Relaxed structures: Ba2Bi2O7

In Ba2Bi2O7, every Bi atom was replaced by As, Sb or Ta. Each began in the structure of Ba2Bi2O7, and the atoms and the lattice relaxed within its symmetry.

Ba2Bi2O7 (Imma), relaxed in HSE06:
{"group": "Imma", "cell": {"a": 7.965, "b": 10.999, "c": 8.144}, "sites": [["Ba", "4a", 0, 0, 0], ["Ba", "4d", 0.25, 0.25, 0.75], ["Bi", "4b", 0, 0, 0.5], ["Bi", "4c", 0.25, 0.25, 0.25], ["O", "4e", 0, 0.25, 0.1517], ["O", "8h", 0, 0.0913, 0.7137], ["O", "16j", 0.2031, 0.1193, 0.4309]]}

Ba2Bi2O7 (Imma), relaxed in r2SCAN+D3(BJ):
{"group": "Imma", "cell": {"a": 7.989, "b": 11.003, "c": 8.148}, "sites": [["Ba", "4a", 0, 0, 0], ["Ba", "4d", 0.25, 0.25, 0.75], ["Bi", "4b", 0, 0, 0.5], ["Bi", "4c", 0.25, 0.25, 0.25], ["O", "4e", 0, 0.25, 0.1484], ["O", "8h", 0, 0.0917, 0.7152], ["O", "16j", 0.2041, 0.1192, 0.4329]]}

Ba2As2O7 (Imma), unstable to distortion according to a learned potential, relaxed in r2SCAN+D3(BJ):
{"group": "Imma", "cell": {"a": 7.402, "b": 10.102, "c": 7.648}, "sites": [["As", "4b", 0, 0, 0.5], ["As", "4c", 0.25, 0.25, 0.25], ["Ba", "4a", 0, 0, 0], ["Ba", "4d", 0.25, 0.25, 0.75], ["O", "4e", 0, 0.25, 0.1524], ["O", "8h", 0, 0.0822, 0.6931], ["O", "16j", 0.1946, 0.1221, 0.4194]]}

Ba2Sb2O7 (Imma), relaxed in r2SCAN+D3(BJ):
{"group": "Imma", "cell": {"a": 7.667, "b": 10.587, "c": 7.965}, "sites": [["Ba", "4a", 0, 0, 0], ["Ba", "4d", 0.25, 0.25, 0.75], ["O", "4e", 0, 0.25, 0.1544], ["O", "8h", 0, 0.0882, 0.7076], ["O", "16j", 0.1964, 0.1197, 0.4239], ["Sb", "4b", 0, 0, 0.5], ["Sb", "4c", 0.25, 0.25, 0.25]]}

Ba2Ta2O7 (Imma), relaxed in HSE06:
{"group": "Imma", "cell": {"a": 7.631, "b": 10.678, "c": 7.965}, "sites": [["Ba", "4a", 0, 0, 0], ["Ba", "4d", 0.25, 0.25, 0.75], ["O", "4e", 0, 0.25, 0.1649], ["O", "8h", 0, 0.0905, 0.7097], ["O", "16j", 0.1897, 0.1187, 0.4179], ["Ta", "4b", 0, 0, 0.5], ["Ta", "4c", 0.25, 0.25, 0.25]]}

Ba2Ta2O7 (Imma), relaxed in PBEsol:
{"group": "Imma", "cell": {"a": 7.613, "b": 10.661, "c": 7.925}, "sites": [["Ba", "4a", 0, 0, 0], ["Ba", "4d", 0.25, 0.25, 0.75], ["O", "4e", 0, 0.25, 0.1646], ["O", "8h", 0, 0.0913, 0.7115], ["O", "16j", 0.1904, 0.1185, 0.419], ["Ta", "4b", 0, 0, 0.5], ["Ta", "4c", 0.25, 0.25, 0.25]]}

Ba2Ta2O7 (Imma), relaxed in r2SCAN+D3(BJ):
{"group": "Imma", "cell": {"a": 7.63, "b": 10.673, "c": 7.949}, "sites": [["Ba", "4a", 0, 0, 0], ["Ba", "4d", 0.25, 0.25, 0.75], ["O", "4e", 0, 0.25, 0.1637], ["O", "8h", 0, 0.0906, 0.7103], ["O", "16j", 0.1897, 0.1187, 0.4183], ["Ta", "4b", 0, 0, 0.5], ["Ta", "4c", 0.25, 0.25, 0.25]]}

Ba2Ta2O7 (Imma), held on the lattice of Ba2Bi2O7, relaxed in HSE06:
{"group": "Imma", "cell": {"a": 7.965, "b": 11.0, "c": 8.143}, "sites": [["Ba", "4a", 0, 0, 0], ["Ba", "4d", 0.25, 0.25, 0.75], ["O", "4e", 0, 0.25, 0.1692], ["O", "8h", 0, 0.09, 0.7056], ["O", "16j", 0.1855, 0.1191, 0.414], ["Ta", "4b", 0, 0, 0.5], ["Ta", "4c", 0.25, 0.25, 0.25]]}

Ba2Ta2O7 (Imma), held on the lattice of Ba2Bi2O7, relaxed in PBEsol:
{"group": "Imma", "cell": {"a": 7.997, "b": 11.005, "c": 8.144}, "sites": [["Ba", "4a", 0, 0, 0], ["Ba", "4d", 0.25, 0.25, 0.75], ["O", "4e", 0, 0.25, 0.1704], ["O", "8h", 0, 0.0907, 0.707], ["O", "16j", 0.185, 0.1188, 0.4142], ["Ta", "4b", 0, 0, 0.5], ["Ta", "4c", 0.25, 0.25, 0.25]]}

Ba2Ta2O7 (Imma), held on the lattice of Ba2Bi2O7, relaxed in r2SCAN:
{"group": "Imma", "cell": {"a": 8.012, "b": 11.039, "c": 8.174}, "sites": [["Ba", "4a", 0, 0, 0], ["Ba", "4d", 0.25, 0.25, 0.75], ["O", "4e", 0, 0.25, 0.1691], ["O", "8h", 0, 0.09, 0.7054], ["O", "16j", 0.1849, 0.1191, 0.4137], ["Ta", "4b", 0, 0, 0.5], ["Ta", "4c", 0.25, 0.25, 0.25]]}

Ba2Ta2O7 (Imma), held on the lattice of Ba2Bi2O7, relaxed in r2SCAN+D3(BJ):
{"group": "Imma", "cell": {"a": 7.989, "b": 11.003, "c": 8.148}, "sites": [["Ba", "4a", 0, 0, 0], ["Ba", "4d", 0.25, 0.25, 0.75], ["O", "4e", 0, 0.25, 0.1687], ["O", "8h", 0, 0.0902, 0.706], ["O", "16j", 0.1852, 0.119, 0.4141], ["Ta", "4b", 0, 0, 0.5], ["Ta", "4c", 0.25, 0.25, 0.25]]}
